Relaxed point defects in Ba5V3O12F (P63/m)

Each is one defect in a periodic cell, named by the atoms that it adds and removes. Nearby atoms may have rearranged, and its site needn't be the most stable one. Unless it was free, the lattice is the bulk crystal's, which may come from another functional.

One interstitial H atom (Ba20F4HO48V12, charge +1), loosely relaxed in r2SCAN:
85
Lattice="5.224 -9.0482 0 -5.224 -9.0482 0 0 0 -15.7419" pbc="T T T"
Ba 0.009 -12.061 -15.71
O 2.075 -8.218 -15.159
O 0.834 -3.152 -15.16
O -2.972 -6.767 -15.113
Ba -1.167 -15.79 -13.756
O -1.911 -12.008 -13.773
Ba 3.793 -11.239 -13.785
O 1.006 -10.461 -13.757
Ba -2.668 -9.213 -13.759
V 1.186 -8.746 -13.792
O -0.329 -7.935 -13.804
O 1.775 -5.369 -13.776
O -1.492 -4.852 -13.763
V 1.729 -3.649 -13.782
O 0.874 -13.748 -13.725
F 5.19 -9.065 -13.7
V -2.969 -5.738 -13.742
O 2.053 -8.174 -12.423
O -2.936 -6.767 -12.37
O 0.832 -3.147 -12.408
Ba -0.037 -12.077 -11.799
Ba 0 -6.069 -11.809
O 2.854 -11.372 -11.243
O -2.077 -9.917 -11.192
O -0.913 -15.107 -11.117
Ba 2.691 -8.966 -10.016
V 2.917 -12.378 -9.856
O -0.907 -4.336 -9.898
Ba 1.184 -2.354 -9.856
F 0.025 -0.067 -9.852
V -1.776 -14.542 -9.753
O 1.462 -13.298 -9.809
O -1.783 -12.821 -9.787
O 0.323 -10.171 -9.825
V -1.201 -9.368 -9.825
O -1.042 -7.649 -9.818
Ba -3.825 -6.933 -9.836
O 1.857 -6.167 -9.709
O 2.932 -11.349 -8.483
O -0.923 -15.077 -8.36
O -2.066 -9.917 -8.446
Ba -0.004 -12.065 -7.882
Ba -0.161 -5.917 -7.917
H 2.423 -7.209 -7.74
O 2.188 -8.103 -7.434
O -2.904 -6.697 -7.28
O 0.849 -3.169 -7.278
O 1.061 -10.328 -5.989
O 1.84 -5.421 -6.001
O 0.923 -13.673 -5.9
O -1.873 -12.019 -5.916
Ba 3.849 -11.239 -5.904
Ba -2.662 -9.212 -5.91
F 5.214 -9.055 -5.928
V 1.23 -8.647 -5.94
O -0.277 -7.885 -5.917
V -2.948 -5.701 -5.883
V 1.783 -3.692 -5.935
O -1.464 -4.834 -5.82
Ba -0.979 -15.733 -5.747
O 2.098 -8.171 -4.579
O -3.036 -6.775 -4.556
O 0.893 -3.237 -4.541
Ba 0.001 -12.017 -3.916
Ba 0.05 -5.986 -3.901
O 2.902 -11.324 -3.376
O -2.038 -9.9 -3.372
O -0.793 -14.914 -3.297
F 0.008 -18.074 -2.166
O 1.48 -13.242 -1.966
V 2.947 -12.345 -1.99
V -1.205 -9.338 -1.975
O -1.006 -7.622 -2.01
O 1.933 -6.102 -1.96
O -0.895 -4.332 -1.994
Ba 1.162 -2.298 -1.974
V -1.717 -14.44 -1.929
O -1.778 -12.723 -1.934
O 0.311 -10.155 -1.937
Ba 2.655 -8.889 -1.942
Ba -3.786 -6.873 -1.932
O -0.826 -14.939 -0.557
O 2.955 -11.311 -0.623
O -2.126 -9.835 -0.621
Ba -0.013 -6.029 -0.007

One interstitial H atom (Ba20F4HO48V12, charge -1), loosely relaxed in r2SCAN:
85
Lattice="5.224 -9.0482 0 -5.224 -9.0482 0 0 0 -15.7419" pbc="T T T"
Ba 0.004 -6.019 -15.738
O 2.061 -8.191 -15.155
O -2.915 -6.715 -15.153
O 0.86 -3.15 -15.155
F 0.001 -18.085 -14.025
Ba -1.146 -15.795 -13.754
O 0.887 -13.717 -13.78
O -1.885 -11.979 -13.78
Ba 3.819 -11.176 -13.757
O 1.004 -10.446 -13.782
Ba -2.666 -9.182 -13.753
V 1.199 -8.73 -13.772
O -0.315 -7.906 -13.753
V -2.95 -5.698 -13.771
O 1.8 -5.346 -13.75
O -1.476 -4.804 -13.754
V 1.757 -3.623 -13.771
O 2.099 -8.222 -12.404
O -2.961 -6.729 -12.403
O 0.866 -3.096 -12.405
Ba 0.004 -12.047 -11.792
Ba 0.005 -6.02 -11.788
O -0.866 -14.893 -11.214
O 2.876 -11.395 -11.228
O -2.018 -9.883 -11.221
F 0.002 -18.083 -10.81
V -1.778 -14.428 -9.838
O 1.489 -13.319 -9.805
O -1.851 -12.708 -9.829
V 2.947 -12.403 -9.842
O 0.359 -10.125 -9.825
V -1.166 -9.324 -9.842
Ba 2.788 -8.912 -9.808
O -1.029 -7.604 -9.844
Ba -3.898 -6.985 -9.801
O 1.89 -6.125 -9.835
O -0.856 -4.335 -9.849
Ba 1.114 -2.153 -9.8
O -0.868 -14.912 -8.468
O 2.95 -11.357 -8.483
O -2.05 -9.861 -8.473
H 0.012 -18.056 -7.86
Ba -0.009 -12.048 -7.87
Ba -0.005 -6.02 -7.875
O 2.058 -8.213 -7.272
O -2.909 -6.695 -7.275
O 0.869 -3.134 -7.265
Ba -1.109 -15.914 -5.942
O 0.854 -13.735 -5.909
O -1.891 -11.947 -5.896
Ba 3.9 -11.082 -5.941
O 1.035 -10.467 -5.901
Ba -2.786 -9.154 -5.942
V 1.174 -8.746 -5.904
O -0.351 -7.946 -5.919
V -2.948 -5.664 -5.904
O 1.85 -5.367 -5.934
O -1.491 -4.745 -5.91
V 1.777 -3.647 -5.902
F 0.001 -18.089 -4.915
O 2.026 -8.184 -4.525
O -2.9 -6.689 -4.53
O 0.867 -3.202 -4.518
Ba 0.002 -12.05 -3.957
Ba 0.009 -6.02 -3.946
O -0.857 -14.977 -3.339
O 2.964 -11.337 -3.338
O -2.102 -9.839 -3.337
V -1.745 -14.448 -1.972
O 1.479 -13.272 -1.996
O -1.79 -12.725 -1.996
V 2.95 -12.374 -1.973
O 0.319 -10.161 -1.997
V -1.194 -9.336 -1.972
Ba 2.667 -8.887 -1.988
O -1.002 -7.619 -1.963
Ba -3.814 -6.897 -1.988
O 1.896 -6.09 -1.96
O -0.883 -4.348 -1.962
Ba 1.155 -2.276 -1.987
F 0.001 -18.082 -1.661
O -0.848 -14.917 -0.586
O 2.91 -11.359 -0.589
O -2.052 -9.876 -0.587
Ba 0.002 -12.048 -0.011

One interstitial H atom (Ba20F4HO48V12, atomic moments summing to 0.9 μB), loosely relaxed in r2SCAN:
85
Lattice="5.224 -9.0482 0 -5.224 -9.0482 0 0 0 -15.7419" pbc="T T T"
Ba 0.015 -12.065 -15.725
O 2.071 -8.216 -15.154
O 0.843 -3.15 -15.16
O -2.944 -6.746 -15.127
Ba -1.163 -15.784 -13.758
O -1.903 -12.01 -13.78
Ba 3.793 -11.226 -13.787
O 0.998 -10.456 -13.761
Ba -2.665 -9.207 -13.773
F 5.197 -9.056 -13.819
V 1.186 -8.741 -13.786
O -0.329 -7.927 -13.791
V -2.945 -5.721 -13.752
O 1.781 -5.367 -13.775
O -1.468 -4.837 -13.76
V 1.736 -3.646 -13.782
O 0.897 -13.733 -13.736
O 2.057 -8.183 -12.415
O -2.934 -6.755 -12.383
O 0.843 -3.137 -12.409
Ba -0.035 -12.065 -11.791
Ba 0.01 -6.055 -11.8
O 2.85 -11.36 -11.247
O -2.065 -9.925 -11.224
O -0.899 -15.05 -11.144
Ba 2.676 -8.939 -9.956
F 0.023 -0.039 -10
V 2.914 -12.371 -9.862
O -1.062 -7.637 -9.854
O -0.921 -4.34 -9.909
V -1.765 -14.513 -9.764
O 1.452 -13.277 -9.815
O -1.788 -12.793 -9.79
O 0.308 -10.155 -9.823
V -1.217 -9.356 -9.846
Ba -3.828 -6.904 -9.827
Ba 1.166 -2.345 -9.832
O 1.863 -6.132 -9.733
O 2.947 -11.338 -8.495
O -2.11 -9.897 -8.487
O -0.884 -15.037 -8.391
Ba -0.17 -5.958 -7.885
Ba 0.002 -12.039 -7.839
H 2.341 -7.145 -7.655
O 2.238 -8.086 -7.407
O -2.922 -6.676 -7.284
O 0.794 -3.173 -7.284
F -5.141 -9.092 -5.974
O -0.297 -7.849 -5.999
O 1.84 -5.403 -6.016
O 0.879 -13.714 -5.881
O -1.93 -11.996 -5.923
Ba 3.792 -11.187 -5.888
O 0.974 -10.458 -5.907
Ba -2.549 -9.188 -5.917
V 1.252 -8.702 -5.876
V -2.967 -5.7 -5.873
V 1.734 -3.681 -5.941
Ba -1.002 -15.805 -5.754
O -1.502 -4.803 -5.815
O 2.269 -8.222 -4.545
O -3.023 -6.775 -4.542
O 0.85 -3.264 -4.53
Ba 0.059 -6.045 -3.95
Ba -0.005 -12.026 -3.941
O -0.806 -14.94 -3.283
O 2.952 -11.35 -3.334
O -2.055 -9.906 -3.346
O 1.469 -13.268 -1.976
V 2.949 -12.39 -1.971
V -1.199 -9.352 -1.965
F -5.202 -9.04 -2.015
Ba 2.663 -8.904 -1.979
O -1.002 -7.636 -1.994
O -0.899 -4.384 -1.975
Ba 1.155 -2.323 -1.995
V -1.723 -14.439 -1.925
O -1.785 -12.722 -1.936
O 0.317 -10.167 -1.941
Ba -3.785 -6.878 -1.942
O 1.924 -6.094 -1.946
O 2.937 -11.367 -0.593
O -2.104 -9.86 -0.601
O -0.829 -14.921 -0.544
Ba -0.002 -6.036 -0.013
